Relaxed point defects in PdMg5Cd4Si10P20 (I-4)

Each is one defect in a periodic cell, named by the atoms that it adds and removes. Nearby atoms may have rearranged, and its site needn't be the most stable one. Unless it was free, the lattice is the bulk crystal's, which may come from another functional.

One Mg vacancy (Cd8Mg9P40Pd2Si20, net moment 1.2 μB), relaxed in r2SCAN:
79
Lattice="0 0 10.1781 0 -12.7624 0 12.7624 -12.7624 20.3562" pbc="T T T"
P 0.416 -8.146 1.216
Cd 1.244 -10.24 2.463
Si 0 -6.381 2.545
P 1.765 -5.965 3.873
P 0.754 -1.735 3.856
Si 0 0 5.084
Si 2.47 -7.683 5.151
Mg 1.202 -3.888 5.214
P 3.39 -16.035 6.356
P 1.696 -11.997 6.351
P 0.842 -8.299 6.605
Si 3.838 -5.094 7.586
Cd 2.497 -14.012 7.715
Si 1.287 -10.22 7.681
P 1.918 -5.539 8.662
P 3.109 -9.771 8.911
P 4.613 -13.183 8.956
P 0.474 -2.065 9.092
Mg 2.494 -7.583 10.054
Si 1.302 -3.911 10.116
Mg 5.135 -15.329 10.209
Si 3.858 -11.456 10.184
Si 6.381 -6.381 10.183
Pd 0 0 10.169
P 2.05 -12.281 11.274
P 4.646 -7.135 11.411
P 2.983 -3.129 11.418
P 5.51 -10.707 11.536
Si 2.492 -14.079 12.657
Mg 6.381 -12.762 12.723
Si 7.698 -16.651 12.789
Si 5.065 -8.874 12.789
Cd 3.859 -5.137 12.804
P 4.326 -13.634 13.91
P 8.436 -11.891 13.91
P 3.252 -9.364 14.027
P 5.9 -17.093 14.171
P 6.863 -8.431 14.171
Mg 8.948 -14.009 15.236
Mg 3.814 -11.516 15.236
Si 5.075 -15.285 15.261
Si 7.687 -10.239 15.261
Pd 6.381 -6.381 15.276
P 8.446 -18.669 16.353
P 4.316 -6.855 16.353
P 6.802 -14.53 16.49
P 5.961 -10.994 16.49
P 9.372 -9.49 16.534
Cd 7.63 -16.646 17.731
Cd 5.132 -8.879 17.731
Si 8.924 -20.431 17.764
Si 6.381 -12.762 17.812
Cd 10.265 -11.513 17.893
P 10.845 -19.986 18.84
P 5.616 -17.448 19.095
P 9.653 -15.754 19.089
P 8.149 -12.342 19.134
P 7.146 -8.077 19.095
Mg 10.269 -17.942 20.232
Si 11.461 -21.614 20.294
Si 8.904 -14.068 20.362
Mg 7.628 -10.196 20.387
P 10.712 -13.244 21.452
P 9.779 -22.396 21.596
P 8.116 -18.39 21.589
P 12.346 -17.379 21.573
P 7.253 -14.818 21.714
Cd 11.519 -15.285 22.819
Si 10.27 -11.446 22.835
Cd 8.904 -20.387 22.982
P 12.009 -23.79 24.212
P 10.998 -19.56 24.229
P 9.51 -16.16 24.205
Si 10.292 -17.842 25.508
Mg 11.561 -21.637 25.57
P 11.067 -13.528 26.707
P 11.92 -17.226 26.961
Si 11.475 -15.305 28.037
P 12.288 -23.459 29.448
